Relaxed structures from a DFT study of one Li atom on free-standing monolayer h-BN with a 21.8° tilt boundary of pentagons and heptagons, with B-B bonds

They can include metastable forms and reference structures, such as a clean host or a free molecule. Learned potentials proposed many of the starting structures, and made any amorphous part.

A slab (B48LiN48, net moment 1 μB), relaxed in r2SCAN+rVV10:
97
Lattice="13.252 0 0 0 19.331 0 0 0 14" pbc="T T F"
N 3.4 9.665 5.049
N 10.028 9.665 5.027
B 4.263 8.558 5.182
B 10.892 8.559 5.166
N 5.636 8.951 5.223
N 12.265 8.95 5.219
N 5.636 10.38 5.218
N 12.265 10.38 5.216
B 4.263 10.773 5.175
B 10.892 10.772 5.16
B 2.007 9.665 5.318
B 8.634 9.665 5.293
N 3.772 7.271 5.426
N 10.4 7.271 5.405
B 6.654 11.348 5.447
N 3.772 12.061 5.412
N 10.399 12.06 5.393
B 0.029 7.983 5.465
B 6.654 7.983 5.455
N 1.439 8.304 5.482
N 8.065 8.305 5.457
N 1.439 11.027 5.475
N 8.065 11.026 5.451
B 0.029 11.349 5.457
B 8.974 12.186 5.543
B 2.347 7.142 5.58
B 8.974 7.145 5.554
B 2.347 12.19 5.567
N 6.159 12.724 5.648
B 4.747 6.261 5.703
B 11.375 6.263 5.69
N 6.159 6.608 5.661
N 12.788 6.608 5.664
N 12.788 12.724 5.652
B 4.747 13.071 5.688
B 11.375 13.069 5.676
N 8.504 5.812 5.845
N 8.503 13.52 5.831
B 0.466 5.532 5.921
B 7.092 5.535 5.905
N 1.879 5.808 5.873
N 1.879 13.524 5.858
B 0.466 13.8 5.908
B 7.092 13.797 5.892
N 4.266 4.947 6.038
N 10.893 4.95 6.017
N 4.266 14.386 6.023
N 10.893 14.382 6.003
B 2.83 4.739 6.118
B 9.459 4.747 6.086
B 2.83 14.593 6.103
B 9.459 14.584 6.072
N 6.623 4.195 6.2
N 13.25 4.194 6.213
N 6.623 15.137 6.187
N 13.249 15.138 6.2
B 5.218 3.884 6.273
B 11.844 3.885 6.265
B 5.218 15.448 6.26
B 11.843 15.447 6.252
N 8.979 3.441 6.441
N 8.979 15.89 6.431
B 0.924 3.132 6.517
B 7.562 3.143 6.484
N 2.355 3.432 6.489
N 2.355 15.899 6.477
B 0.924 16.199 6.508
B 7.562 16.188 6.474
N 4.756 2.544 6.584
N 11.377 2.55 6.563
N 4.756 16.787 6.574
N 11.377 16.781 6.554
B 5.677 1.407 6.743
B 9.954 2.417 6.729
B 9.954 16.913 6.722
B 5.677 17.924 6.738
B 12.292 1.411 6.76
N 0.436 1.799 6.816
N 7.081 1.791 6.777
B 3.332 2.413 6.785
B 3.332 16.917 6.776
N 0.435 17.53 6.813
N 7.081 17.539 6.771
B 12.292 17.919 6.756
N 5.139 0 6.872
N 11.741 -0.001 6.895
B 3.702 -0.001 7.108
B 10.306 -0.001 7.117
B 8.077 0.828 7.103
B 8.076 18.501 7.101
B 1.416 0.803 7.169
N 9.471 1.175 7.172
N 9.471 18.153 7.169
B 1.416 18.526 7.167
N 2.864 1.167 7.266
N 2.864 18.162 7.261
Li 2.462 19.328 8.973

A slab (B48LiN48, net moment 1 μB), relaxed in r2SCAN+rVV10:
97
Lattice="13.252 0 0 0 19.331 0 0 0 14" pbc="T T F"
N 3.402 9.663 5.223
N 10.03 9.663 5.206
B 10.893 8.558 5.347
B 4.265 10.771 5.344
B 10.893 10.771 5.32
B 4.265 8.556 5.358
N 5.638 8.949 5.398
N 12.266 8.95 5.396
N 5.638 10.378 5.39
N 12.266 10.379 5.378
B 2.008 9.664 5.482
B 8.634 9.665 5.463
N 10.401 12.063 5.531
N 3.774 7.269 5.597
N 10.4 7.271 5.581
B 0.031 7.982 5.632
B 6.656 7.98 5.627
N 1.44 8.303 5.645
N 8.066 8.303 5.628
N 1.44 11.027 5.628
N 8.066 11.029 5.605
B 0.031 11.35 5.606
B 6.656 11.35 5.604
N 3.774 12.062 5.568
B 2.349 7.141 5.746
B 8.974 7.143 5.724
B 2.349 12.19 5.718
B 8.975 12.191 5.683
N 6.161 6.605 5.83
N 12.789 6.605 5.828
N 6.161 12.728 5.795
N 12.789 12.729 5.785
B 4.748 13.075 5.836
B 11.376 13.073 5.803
B 4.748 6.257 5.871
B 11.376 6.261 5.852
N 1.879 5.808 6.037
N 8.505 5.806 6.004
N 1.879 13.525 5.998
N 8.506 13.528 5.958
B 0.468 13.802 6.04
B 7.093 13.804 6.028
B 0.468 5.532 6.083
B 7.093 5.53 6.07
N 10.894 14.391 6.115
B 9.459 4.74 6.237
N 4.268 4.943 6.2
N 10.894 4.944 6.165
N 4.268 14.39 6.161
B 2.832 14.595 6.241
B 9.459 14.595 6.188
B 2.832 4.737 6.281
N 6.626 15.144 6.323
N 13.25 15.145 6.329
B 5.218 3.876 6.437
B 11.845 3.885 6.408
N 6.626 4.189 6.365
N 13.25 4.19 6.375
B 11.846 15.45 6.363
B 5.219 15.457 6.398
N 8.982 15.903 6.547
N 2.353 3.435 6.649
N 8.981 3.431 6.594
N 2.353 15.898 6.608
B 7.56 16.198 6.609
N 4.76 2.54 6.739
N 11.376 2.543 6.696
B 0.933 3.139 6.695
B 7.559 3.136 6.65
B 0.933 16.194 6.655
N 4.76 16.792 6.707
N 11.377 16.79 6.659
B 9.952 16.921 6.849
B 5.67 1.398 6.919
B 12.299 1.434 6.914
B 3.331 2.401 6.929
B 9.952 2.411 6.888
B 3.331 16.929 6.896
N 7.083 17.545 6.925
B 5.67 17.932 6.899
B 12.299 17.897 6.892
N 0.438 1.799 7.026
N 7.083 1.786 6.955
N 0.438 17.532 6.995
N 5.134 -0.002 7.057
N 11.76 19.329 7.152
B 8.072 0.827 7.295
N 9.476 18.15 7.342
B 8.072 18.5 7.277
B 3.689 19.329 7.304
B 10.298 19.328 7.326
B 1.451 0.811 7.392
N 2.864 1.168 7.388
N 9.476 1.177 7.369
N 2.863 18.158 7.365
B 1.45 18.514 7.376
Li 13.081 19.326 8.794

A slab (B48LiN48, net moment 1 μB), relaxed in r2SCAN+rVV10:
97
Lattice="13.252 0 0 0 19.331 0 0 0 14" pbc="T T F"
N 3.419 9.655 5.912
N 10.044 9.655 5.926
B 4.282 8.549 6.052
B 10.908 8.549 6.063
N 5.655 8.941 6.101
N 12.281 8.941 6.106
N 5.655 10.37 6.1
N 12.281 10.37 6.105
B 4.282 10.761 6.051
B 10.908 10.762 6.061
B 2.026 9.655 6.189
B 8.652 9.655 6.201
Li 9.08 19.32 6.218
N 3.79 7.264 6.301
N 10.416 7.263 6.312
N 3.79 12.047 6.299
N 10.416 12.047 6.309
B 0.047 7.977 6.352
B 6.672 7.977 6.356
N 1.457 8.297 6.356
N 8.082 8.298 6.367
N 1.457 11.013 6.355
N 8.082 11.013 6.365
B 0.047 11.334 6.35
B 6.672 11.334 6.354
B 2.366 7.139 6.461
B 8.991 7.14 6.474
B 2.366 12.171 6.459
B 8.991 12.171 6.471
B 4.765 6.26 6.603
B 11.392 6.259 6.604
N 6.177 6.606 6.569
N 12.804 6.604 6.565
N 6.177 12.705 6.567
N 12.804 12.707 6.562
B 4.765 13.05 6.6
B 11.392 13.052 6.601
B 0.486 5.536 6.828
B 7.107 5.536 6.84
N 1.896 5.811 6.766
N 8.521 5.813 6.78
N 1.896 13.5 6.764
N 8.521 13.498 6.777
B 0.486 13.775 6.825
B 7.107 13.775 6.837
N 10.912 4.947 6.946
N 4.283 4.952 6.948
N 4.283 14.359 6.945
N 10.912 14.364 6.942
B 2.85 4.748 7.019
B 9.474 4.747 7.025
B 2.85 14.563 7.016
B 9.474 14.564 7.022
N 0.019 4.198 7.132
N 6.637 4.204 7.149
N 0.019 15.113 7.129
N 6.637 15.107 7.145
B 5.232 3.889 7.205
B 11.868 3.888 7.193
B 5.232 15.422 7.202
B 11.868 15.423 7.19
B 0.955 3.144 7.422
B 7.563 3.142 7.445
N 2.371 3.442 7.38
N 8.996 3.441 7.376
N 2.371 15.868 7.378
N 8.996 15.87 7.373
B 0.955 16.167 7.42
B 7.563 16.169 7.442
N 11.409 2.545 7.482
N 4.765 2.553 7.502
N 4.765 16.757 7.5
N 11.409 16.766 7.48
B 9.978 2.414 7.619
B 9.978 16.896 7.616
B 5.679 1.413 7.699
B 12.328 1.403 7.67
N 0.477 1.791 7.711
N 7.07 1.812 7.741
B 3.343 2.416 7.664
B 3.343 16.895 7.662
N 0.477 17.52 7.71
N 7.07 17.499 7.738
B 5.679 17.897 7.698
B 12.328 17.908 7.669
N 5.136 19.321 7.818
N 11.798 19.321 7.793
N 9.496 1.141 7.948
N 9.496 18.169 7.947
B 1.469 0.82 8.027
B 8.056 0.789 8.001
B 1.469 18.49 8.026
B 8.056 18.521 8.001
B 3.699 19.321 8.036
B 10.353 19.321 7.989
N 2.863 1.166 8.088
N 2.863 18.144 8.088

A slab (B48LiN48, net moment 1 μB), relaxed in r2SCAN+rVV10:
97
Lattice="13.252 0 0 0 19.331 0 0 0 14" pbc="T T F"
N 3.399 9.665 5.934
N 10.021 9.665 5.914
B 10.885 8.56 6.048
B 10.885 10.771 6.043
B 4.261 8.558 6.067
N 5.634 8.951 6.119
N 12.259 8.951 6.091
N 5.634 10.379 6.116
N 12.259 10.38 6.087
B 4.261 10.772 6.064
B 2.004 9.665 6.186
B 8.629 9.665 6.191
Li 0.37 0.002 6.3
N 3.769 7.269 6.293
N 10.393 7.275 6.295
B 0.025 7.984 6.329
N 1.435 8.303 6.338
N 1.435 11.027 6.335
B 0.025 11.347 6.324
B 6.65 11.347 6.348
N 3.769 12.062 6.288
N 10.393 12.057 6.285
B 2.344 7.141 6.433
B 6.65 7.984 6.353
N 8.06 8.307 6.358
N 8.06 11.024 6.353
B 2.344 12.19 6.428
B 8.969 12.182 6.447
N 6.156 6.609 6.55
N 12.783 6.61 6.531
B 8.969 7.149 6.456
N 6.156 12.722 6.542
N 12.783 12.722 6.524
B 4.743 6.258 6.574
B 11.37 6.269 6.577
B 4.743 13.073 6.567
B 11.37 13.062 6.568
N 1.874 5.804 6.706
N 1.874 13.527 6.699
N 8.499 13.513 6.743
B 0.463 5.534 6.769
B 7.087 5.538 6.805
N 8.499 5.819 6.753
B 0.463 13.797 6.761
B 7.087 13.794 6.796
B 2.827 4.732 6.945
N 4.263 4.941 6.889
N 10.888 4.96 6.918
N 4.263 14.39 6.881
N 10.888 14.372 6.908
B 2.827 14.6 6.937
B 9.452 4.756 6.998
B 9.452 14.575 6.988
N 13.244 15.139 7.047
B 5.215 3.878 7.143
N 6.62 4.197 7.094
N 13.244 4.193 7.056
N 6.62 15.134 7.085
B 11.839 15.432 7.146
B 5.215 15.454 7.135
B 11.839 3.899 7.155
B 0.928 3.131 7.32
N 2.349 3.421 7.281
N 2.349 15.911 7.273
N 8.974 15.881 7.346
B 0.928 16.201 7.312
N 4.758 2.541 7.441
B 7.553 3.146 7.39
N 8.974 3.45 7.355
B 7.553 16.186 7.382
N 4.758 16.79 7.434
N 11.369 2.568 7.473
N 11.369 16.763 7.466
B 5.668 1.401 7.641
B 12.277 1.437 7.642
N 0.434 1.777 7.592
B 3.329 2.398 7.612
B 9.944 2.428 7.635
B 3.329 16.933 7.605
B 9.944 16.903 7.628
N 0.434 17.555 7.585
B 5.668 17.93 7.637
B 12.277 17.894 7.637
N 11.74 0 7.735
N 7.077 1.793 7.68
N 7.077 17.537 7.674
N 5.133 0 7.789
B 3.688 -0.001 8.039
B 10.294 -0.001 7.976
B 1.449 0.799 8.016
B 8.068 0.828 7.995
N 9.469 1.174 8.045
N 9.469 18.156 8.042
B 1.449 18.53 8.013
B 8.068 18.502 7.992
N 2.861 1.174 8.086
N 2.861 18.156 8.083

A slab (B48LiN48, net moment 1 μB), relaxed in r2SCAN+rVV10:
97
Lattice="13.252 0 0 0 19.331 0 0 0 14" pbc="T T F"
N 3.395 9.651 5.923
N 10.021 9.651 5.909
B 10.885 8.543 6.041
B 4.258 8.543 6.053
N 5.631 8.935 6.1
N 12.258 8.935 6.092
N 5.632 10.364 6.108
N 12.258 10.364 6.101
B 4.258 10.756 6.066
B 10.885 10.756 6.055
B 2.002 9.649 6.198
B 8.629 9.649 6.187
Li 2.425 19.309 6.219
N 3.767 7.256 6.295
N 10.393 7.257 6.282
B 0.022 7.97 6.343
B 6.649 7.97 6.341
N 8.059 8.29 6.346
N 3.767 12.041 6.321
N 10.393 12.04 6.312
B 8.968 7.132 6.444
N 1.433 8.291 6.356
N 1.433 11.006 6.37
N 8.059 11.006 6.361
B 0.022 11.327 6.36
B 6.649 11.327 6.358
N 6.155 6.596 6.548
N 12.78 6.598 6.55
B 2.341 7.133 6.457
B 2.341 12.164 6.481
B 8.968 12.164 6.471
B 4.742 6.251 6.586
B 11.367 6.252 6.581
N 6.155 12.699 6.577
N 12.78 12.697 6.579
B 4.742 13.044 6.616
B 11.367 13.043 6.615
N 8.499 5.803 6.746
B 0.458 5.528 6.819
B 7.088 5.527 6.809
N 1.872 5.804 6.76
N 1.872 13.491 6.79
N 8.499 13.492 6.78
B 0.458 13.767 6.85
B 7.088 13.767 6.841
N 4.263 4.939 6.926
N 10.885 4.944 6.925
B 2.824 4.739 7.005
B 9.452 4.739 6.997
N 4.263 14.356 6.958
N 10.885 14.35 6.961
B 2.824 14.556 7.036
B 9.452 14.555 7.033
N 6.621 4.19 7.114
N 13.239 4.195 7.126
N 6.621 15.105 7.146
B 5.218 3.88 7.175
B 11.834 3.881 7.184
N 13.239 15.1 7.157
B 5.218 15.415 7.205
B 11.835 15.414 7.215
B 0.913 3.134 7.426
B 7.557 3.137 7.405
N 2.346 3.433 7.357
N 8.974 3.435 7.361
N 2.346 15.863 7.384
N 8.974 15.861 7.393
B 7.557 16.159 7.433
N 4.759 2.538 7.469
N 11.367 2.546 7.484
B 0.913 16.162 7.451
N 4.759 16.759 7.49
N 11.367 16.751 7.508
B 3.328 2.408 7.605
B 9.946 2.409 7.647
B 3.328 16.89 7.626
B 5.679 1.397 7.663
B 12.282 1.407 7.687
N 0.421 1.805 7.727
N 7.079 1.784 7.701
B 9.946 16.889 7.671
N 0.421 17.494 7.742
N 7.079 17.514 7.718
B 5.679 17.902 7.675
B 12.282 17.892 7.7
N 5.148 19.315 7.793
N 11.738 19.315 7.813
N 2.846 1.136 7.942
B 1.406 0.784 7.999
B 8.072 0.815 8.02
N 2.846 18.164 7.953
B 1.406 18.517 8.006
B 8.072 18.486 8.029
B 3.703 19.316 7.989
B 10.302 19.316 8.032
N 9.466 1.162 8.079
N 9.466 18.14 8.091

A slab (B48LiN48, net moment 1 μB), relaxed in r2SCAN+rVV10:
97
Lattice="13.252 0 0 0 19.331 0 0 0 14" pbc="T T F"
N 3.4 9.659 5.918
N 10.027 9.659 5.905
B 4.264 10.768 6.036
B 10.89 10.767 6.025
B 4.264 8.555 6.069
B 10.89 8.555 6.061
N 5.637 8.947 6.107
N 12.263 8.947 6.104
N 5.637 10.376 6.087
N 12.263 10.376 6.081
Li 2.435 0.013 6.208
B 2.007 9.662 6.19
B 8.634 9.662 6.18
N 3.772 7.272 6.332
N 10.398 7.274 6.327
N 1.438 11.022 6.335
N 8.064 11.023 6.325
B 0.028 11.344 6.32
B 6.655 11.344 6.317
N 3.772 12.057 6.264
N 10.398 12.057 6.252
B 0.028 7.986 6.367
B 6.655 7.985 6.363
N 1.438 8.307 6.373
N 8.064 8.306 6.364
B 2.347 12.182 6.426
B 8.974 12.182 6.413
B 2.347 7.15 6.492
B 8.974 7.15 6.483
N 6.16 12.719 6.513
N 12.785 12.717 6.515
B 4.748 13.064 6.548
B 11.373 13.063 6.545
B 4.748 6.269 6.63
B 11.373 6.272 6.633
N 6.16 6.615 6.59
N 12.785 6.617 6.595
N 1.877 13.512 6.72
N 8.504 13.513 6.707
N 1.877 5.824 6.808
N 8.504 5.823 6.797
B 0.463 13.788 6.78
B 7.093 13.789 6.769
B 0.463 5.548 6.869
B 7.094 5.548 6.857
N 4.268 14.378 6.882
N 10.891 14.373 6.884
N 4.268 4.959 6.976
N 10.891 4.965 6.982
B 2.83 14.578 6.962
B 9.457 14.577 6.958
B 2.83 4.759 7.054
B 9.457 4.76 7.052
N 6.626 15.127 7.073
N 13.244 15.121 7.088
B 5.223 15.436 7.135
B 11.84 15.435 7.147
B 5.224 3.899 7.22
B 11.84 3.901 7.234
N 6.627 4.21 7.162
N 13.245 4.216 7.178
N 2.352 15.883 7.318
N 8.979 15.881 7.324
B 7.563 3.155 7.447
N 2.352 3.451 7.401
N 8.979 3.454 7.409
B 0.919 16.18 7.392
B 7.563 16.178 7.371
N 4.765 16.777 7.436
N 4.765 2.554 7.501
N 11.373 2.563 7.522
B 0.919 3.152 7.467
N 11.372 16.768 7.455
B 3.334 2.423 7.636
B 3.334 16.906 7.575
B 9.951 16.904 7.619
B 5.684 17.916 7.64
B 5.684 1.411 7.677
B 12.287 1.421 7.705
N 7.085 1.799 7.724
B 9.951 2.424 7.683
N 0.426 17.507 7.704
N 7.085 17.528 7.676
B 12.287 17.906 7.668
N 0.426 1.819 7.751
N 5.154 19.327 7.783
N 11.743 19.327 7.807
N 2.852 18.174 7.926
B 1.412 0.793 8.001
B 8.078 0.824 8.029
N 2.852 1.146 7.954
B 1.411 18.526 7.981
B 8.077 18.495 8.006
B 3.709 19.325 7.981
B 10.307 19.325 8.026
N 9.471 1.17 8.095
N 9.471 18.147 8.063
